Relaxed crystal structures

Cu4HfS4 (P-43m), relaxed in r2SCAN:
{"group": "P-43m", "cell": {"a": 5.471}, "sites": [["Hf", "1a", 0, 0, 0], ["Cu", "3d", 0.5, 0, 0], ["Cu", "1b", 0.5, 0.5, 0.5], ["S", "4e", 0.253, 0.253, 0.253]]}

Lu2CuS4 (Fd-3m), relaxed in r2SCAN:
{"group": "Fd-3m", "origin": 2, "cell": {"a": 10.676}, "sites": [["Cu", "8a", 0.125, 0.125, 0.125], ["Lu", "16d", 0.5, 0.5, 0.5], ["S", "32e", 0.2509, 0.2509, 0.2509]]}
